Relaxed structures from a DFT study of the reaction MoO2Cl2* → MoOCl2* + O* on Si-terminated tetragonal MoSi2(112) precovered with 8.1 Cl per nm²

They can include metastable forms and reference structures, such as a clean host or a free molecule. Learned potentials proposed many of the starting structures, and made any amorphous part.

A slab (Cl10Mo24Si60), relaxed in rev-vdW-DF2 with the first 48 atoms held:
94
Lattice="12.8556 0 0 -3.222 9.6417 0 0 0 25" pbc="T T F"
Si 3.178 3.18 6
Si 9.606 3.18 6
Si -0.039 6.394 6
Si 6.389 6.394 6
Si 3.172 9.608 6
Si 9.6 9.608 6
Si 5.609 2.397 6.673
Si 12.036 2.397 6.673
Si 2.392 5.611 6.673
Si 8.82 5.611 6.673
Si -0.825 8.825 6.673
Si 5.603 8.825 6.673
Mo 1.581 1.583 7.321
Mo 8.009 1.583 7.321
Mo 4.793 4.797 7.321
Mo 11.22 4.797 7.321
Mo 1.576 8.011 7.321
Mo 8.004 8.011 7.321
Si 3.982 0.769 7.968
Si 10.41 0.769 7.968
Si 0.765 3.983 7.968
Si 7.193 3.983 7.968
Si 3.977 7.197 7.968
Si 10.404 7.197 7.968
Si 3.196 3.199 8.641
Si 9.624 3.199 8.641
Si -0.02 6.413 8.641
Si 6.407 6.413 8.641
Si 3.191 9.627 8.641
Si 9.619 9.627 8.641
Mo 5.597 2.385 9.289
Mo 12.024 2.385 9.289
Mo 2.38 5.599 9.289
Mo 8.808 5.599 9.289
Mo -0.836 8.813 9.289
Mo 5.591 8.813 9.289
Si 1.57 1.571 9.937
Si 7.997 1.571 9.937
Si 4.781 4.785 9.937
Si 11.209 4.785 9.937
Si 1.564 7.999 9.937
Si 7.992 7.999 9.937
Si 4 0.787 10.609
Si 10.428 0.787 10.609
Si 0.784 4.001 10.609
Si 7.212 4.001 10.609
Si 3.995 7.215 10.609
Si 10.423 7.215 10.609
Mo 9.622 3.198 11.211
Mo 3.17 3.182 11.301
Mo -0.012 6.427 11.303
Mo 6.414 6.41 11.27
Mo 3.197 9.636 11.287
Mo 9.608 9.601 11.277
Si 2.454 5.548 11.842
Si 5.615 2.422 11.871
Si 12.014 2.401 11.887
Si 8.827 5.58 11.886
Si -0.907 8.88 11.884
Si 5.593 8.8 11.965
Si 11.224 4.809 12.456
Si 1.695 8.11 12.457
Si 8.098 1.657 12.643
Si 8.076 7.975 12.585
Si 4.802 4.828 12.738
Si 1.554 1.599 12.761
Mo 10.432 0.777 13.129
Mo 7.242 4.037 13.134
Mo 3.982 0.774 13.182
Mo 0.665 4.045 13.243
Mo 3.989 7.163 13.162
Mo 10.477 7.108 13.267
Si 6.344 0.455 13.834
Si 3.415 3.127 13.838
Si 12.734 0.332 13.87
Si 6.393 6.344 13.863
Si 1.704 6.282 14.029
Si -0.104 8.025 14.015
Si 9.296 2.847 14.449
Si 11.723 2.64 14.521
Si 8.959 5.371 14.491
Si 5.658 2.751 14.613
Si -0.741 5.658 14.631
Si 6.642 8.582 14.659
Cl 3.716 8.614 15.311
Cl 2.037 3.523 15.443
Cl 9.936 8.467 15.388
Cl 0.166 9.554 15.595
Cl 8.715 2.215 16.372
Cl 12.104 2.21 16.552
Cl 8.691 5.607 16.551
Cl 5.337 2.641 16.675
Cl -0.687 5.701 16.713
Cl 6.738 8.505 16.733
